Relaxed crystal structures

WNiP (P-62m), relaxed in r2SCAN:
{"group": "P-62m", "cell": {"a": 5.79, "c": 3.769}, "sites": [["W", "3f", 0.4144, 0, 0], ["Ni", "3g", 0.7473, 0, 0.5], ["P", "1a", 0, 0, 0], ["P", "2d", "1/3", "2/3", 0.5]]}

W2N3 (Cm), relaxed in r2SCAN:
{"group": "Cm", "cell": {"a": 4.991, "b": 8.591, "c": 5.342, "beta": 108.34}, "sites": [["W", "2a", 0, 0, 0], ["W", "2a", 0.1854, 0, 0.5372], ["W", "4b", 0.015, 0.3315, 0.0245], ["N", "2a", 0.5833, 0, 0.7657], ["N", "2a", 0.7736, 0, 0.268], ["N", "4b", 0.0989, 0.1665, 0.763], ["N", "4b", 0.2547, 0.1581, 0.2658]]}

W2N3 (P63/mmc), relaxed in r2SCAN:
{"group": "P6_3/mmc", "cell": {"a": 2.895, "c": 15.89}, "sites": [["W", "4f", "1/3", "2/3", 0.658], ["N", "2c", "1/3", "2/3", 0.25], ["N", "4f", "1/3", "2/3", 0.0883]]}

WMoSi4 (P4/mmm), relaxed in r2SCAN:
{"group": "P4/mmm", "cell": {"a": 3.206, "c": 7.812}, "sites": [["W", "1a", 0, 0, 0], ["Mo", "1d", 0.5, 0.5, 0.5], ["Si", "2g", 0, 0, 0.3354], ["Si", "2h", 0.5, 0.5, 0.1655]]}

ScWB3 (Cmcm), relaxed in r2SCAN:
{"group": "Cmcm", "cell": {"a": 3.326, "b": 19.226, "c": 3.105}, "sites": [["Sc", "4c", 0, 0.0712, 0.25], ["W", "4c", 0, 0.794, 0.25], ["B", "4c", 0, 0.3821, 0.25], ["B", "4c", 0, 0.4766, 0.25], ["B", "4c", 0, 0.668, 0.25]]}

Nb13W3 (Amm2), relaxed in r2SCAN:
{"group": "Amm2", "cell": {"a": 6.532, "b": 9.276, "c": 9.266}, "sites": [["Nb", "2a", 0, 0, 0], ["Nb", "2a", 0, 0, 0.4921], ["Nb", "2b", 0.5, 0, 0.0007], ["Nb", "4c", 0.2521, 0, 0.744], ["Nb", "4d", 0, 0.2458, 0.2462], ["Nb", "4e", 0.5, 0.2463, 0.2461], ["Nb", "8f", 0.2522, 0.2478, 0.4961], ["W", "2b", 0.5, 0, 0.4911], ["W", "4c", 0.2525, 0, 0.2485]]}
